Relaxed surfaces of RuIrSi2Mg2 (P-4m2)

Miller indices refer to the conventional cell with roughly a = 4.0 Å, c = 6.0 Å. A slab's termination, or an adsorbate's site, needn't be the most stable one. Unless it was free, the lattice is the bulk crystal's, which may come from another functional.

A (001) slab (2 Ir, 4 Mg, 2 Ru and 4 Si atoms), relaxed in r2SCAN:
12
Lattice="4.0903 0 0 0 4.0903 0 0 0 24.2207" pbc="T T F"
Mg 0 2.045 7.331
Si 2.045 0 7.864
Ru 0 0 9.129
Ir 2.045 2.045 9.138
Si 0 2.045 10.427
Mg 2.045 0 11.07
Mg 0 2.045 13.15
Si 2.045 0 13.794
Ru 0 0 15.091
Ir 2.045 2.045 15.082
Si 0 2.045 16.357
Mg 2.045 0 16.89

A (001) slab with H added as an adsorbate (1 H, 8 Ir, 16 Mg, 8 Ru and 16 Si atoms), relaxed in r2SCAN with the first 24 atoms held:
49
Lattice="8.1806 0 0 0 8.1806 0 0 0 24.2207" pbc="T T F"
Mg 0 2.045 6.081
Mg 4.09 2.045 6.081
Mg 0 6.135 6.081
Mg 4.09 6.135 6.081
Si 2.045 0 6.614
Si 6.135 0 6.614
Si 2.045 4.09 6.614
Si 6.135 4.09 6.614
Ru 0 0 7.879
Ru 4.09 0 7.879
Ir 2.045 2.045 7.888
Ir 6.135 2.045 7.888
Ru 0 4.09 7.879
Ru 4.09 4.09 7.879
Ir 2.045 6.135 7.888
Ir 6.135 6.135 7.888
Si 0 2.045 9.177
Si 4.09 2.045 9.177
Si 0 6.135 9.177
Si 4.09 6.135 9.177
Mg 2.045 0 9.82
Mg 6.135 0 9.82
Mg 2.045 4.09 9.82
Mg 6.135 4.09 9.82
Mg 0 2.045 11.924
Mg 4.09 2.045 11.9
Mg 0 6.135 11.895
Mg 4.09 6.135 11.861
Si 2.018 0.041 12.547
Si 6.163 0.041 12.547
Si 2.018 4.049 12.547
Si 6.163 4.049 12.547
Ir 2.044 6.135 13.749
Ir 6.136 6.135 13.749
Ru 4.09 0.001 13.771
Ru 4.09 4.089 13.771
Ru 0 0.007 13.929
Ir 2.037 2.045 13.942
Ir 6.144 2.045 13.942
Ru 0 4.084 13.929
Si 4.09 6.135 15.016
Si 4.09 2.045 15.127
Si 0 6.135 15.089
Si 0 2.045 15.188
Mg 2.116 4.173 15.621
Mg 6.064 4.173 15.621
Mg 2.116 8.098 15.621
Mg 6.064 8.098 15.621
H 0 2.045 16.717

A (001) slab with H added as an adsorbate (1 H, 8 Ir, 16 Mg, 8 Ru and 16 Si atoms), relaxed in r2SCAN with the first 24 atoms held:
49
Lattice="8.1806 0 0 0 8.1806 0 0 0 24.2207" pbc="T T F"
Mg 0 2.045 6.081
Mg 4.09 2.045 6.081
Mg 0 6.135 6.081
Mg 4.09 6.135 6.081
Si 2.045 0 6.614
Si 6.135 0 6.614
Si 2.045 4.09 6.614
Si 6.135 4.09 6.614
Ru 0 0 7.879
Ru 4.09 0 7.879
Ir 2.045 2.045 7.888
Ir 6.135 2.045 7.888
Ru 0 4.09 7.879
Ru 4.09 4.09 7.879
Ir 2.045 6.135 7.888
Ir 6.135 6.135 7.888
Si 0 2.045 9.177
Si 4.09 2.045 9.177
Si 0 6.135 9.177
Si 4.09 6.135 9.177
Mg 2.045 0 9.82
Mg 6.135 0 9.82
Mg 2.045 4.09 9.82
Mg 6.135 4.09 9.82
Mg 0.013 2.047 11.895
Mg 4.078 2.047 11.895
Mg 0.013 6.134 11.895
Mg 4.078 6.134 11.895
Si 6.135 0 12.525
Si 2.045 4.09 12.547
Si 6.135 4.09 12.505
Si 2.045 0 12.562
Ru 0.004 0 13.85
Ru 4.086 0 13.85
Ir 6.135 2.048 13.795
Ru 4.094 4.09 13.831
Ru 8.177 4.09 13.831
Ir 6.135 6.133 13.795
Ir 2.045 2.038 13.858
Ir 2.045 6.142 13.858
Si 4.104 2.047 15.068
Si 8.166 2.047 15.068
Si 4.104 6.134 15.068
Si 8.166 6.134 15.068
Mg 6.135 0 15.629
Mg 2.045 4.09 15.631
Mg 6.135 4.09 15.616
Mg 2.045 0 15.93
H 2.045 0 17.669

A (001) slab with CO added as an adsorbate (1 C, 8 Ir, 16 Mg, 1 O, 8 Ru and 16 Si atoms), relaxed in r2SCAN with the first 24 atoms held:
50
Lattice="8.1806 0 0 0 8.1806 0 0 0 24.2207" pbc="T T F"
Mg 0 2.045 6.081
Mg 4.09 2.045 6.081
Mg 0 6.135 6.081
Mg 4.09 6.135 6.081
Si 2.045 0 6.614
Si 6.135 0 6.614
Si 2.045 4.09 6.614
Si 6.135 4.09 6.614
Ru 0 0 7.879
Ru 4.09 0 7.879
Ir 2.045 2.045 7.888
Ir 6.135 2.045 7.888
Ru 0 4.09 7.879
Ru 4.09 4.09 7.879
Ir 2.045 6.135 7.888
Ir 6.135 6.135 7.888
Si 0 2.045 9.177
Si 4.09 2.045 9.177
Si 0 6.135 9.177
Si 4.09 6.135 9.177
Mg 2.045 0 9.82
Mg 6.135 0 9.82
Mg 2.045 4.09 9.82
Mg 6.135 4.09 9.82
Mg 0.006 2.029 11.904
Mg 4.071 2.045 11.893
Mg 4.068 6.135 11.888
Mg 0.012 6.18 11.896
Si 6.141 0 12.531
Si 6.123 4.085 12.535
Si 2.034 8.179 12.542
Si 2.061 4.088 12.552
Ir 6.129 2.052 13.829
Ru 8.178 4.104 13.782
Ir 2.045 6.133 13.846
Ir 6.124 6.133 13.799
Ru 4.088 8.176 13.805
Ru 8.177 0.018 13.9
Ir 2.042 2.049 13.86
Ru 4.094 4.093 13.86
Si 8.158 6.124 15.046
Si 4.098 2.034 15.084
Si 8.162 2.091 15.067
Si 4.1 6.133 15.081
Mg 2.08 8.168 15.618
Mg 6.099 8.168 15.615
Mg 2.087 4.079 15.772
Mg 6.167 4.078 15.813
C 8.032 3.254 16.697
O 0.897 3.568 17.323

A (001) slab with CO added as an adsorbate (1 C, 8 Ir, 16 Mg, 1 O, 8 Ru and 16 Si atoms), relaxed in r2SCAN with the first 24 atoms held:
50
Lattice="8.1806 0 0 0 8.1806 0 0 0 24.2207" pbc="T T F"
Mg 0 2.045 6.081
Mg 4.09 2.045 6.081
Mg 0 6.135 6.081
Mg 4.09 6.135 6.081
Si 2.045 0 6.614
Si 6.135 0 6.614
Si 2.045 4.09 6.614
Si 6.135 4.09 6.614
Ru 0 0 7.879
Ru 4.09 0 7.879
Ir 2.045 2.045 7.888
Ir 6.135 2.045 7.888
Ru 0 4.09 7.879
Ru 4.09 4.09 7.879
Ir 2.045 6.135 7.888
Ir 6.135 6.135 7.888
Si 0 2.045 9.177
Si 4.09 2.045 9.177
Si 0 6.135 9.177
Si 4.09 6.135 9.177
Mg 2.045 0 9.82
Mg 6.135 0 9.82
Mg 2.045 4.09 9.82
Mg 6.135 4.09 9.82
Mg 0.012 2.028 11.897
Mg 4.078 2.028 11.897
Mg 4.096 6.153 11.9
Mg 8.175 6.153 11.9
Si 6.135 0.003 12.538
Si 2.045 4.084 12.532
Si 6.135 4.099 12.523
Si 2.045 0.032 12.558
Ir 6.135 2.05 13.794
Ru 0.006 4.084 13.827
Ru 4.084 4.084 13.827
Ir 2.045 6.146 13.77
Ir 6.135 6.138 13.823
Ru 0.002 0.006 13.879
Ru 4.088 0.006 13.879
Ir 2.045 2.062 13.881
Si 4.109 2.063 15.102
Si 8.162 2.063 15.102
Si 0.019 6.118 15.061
Si 4.072 6.118 15.061
Mg 6.135 0.005 15.629
Mg 6.135 4.093 15.619
Mg 2.045 0.036 15.723
Mg 2.045 4.174 15.745
C 2.045 5.985 16.964
O 2.045 7.063 17.496
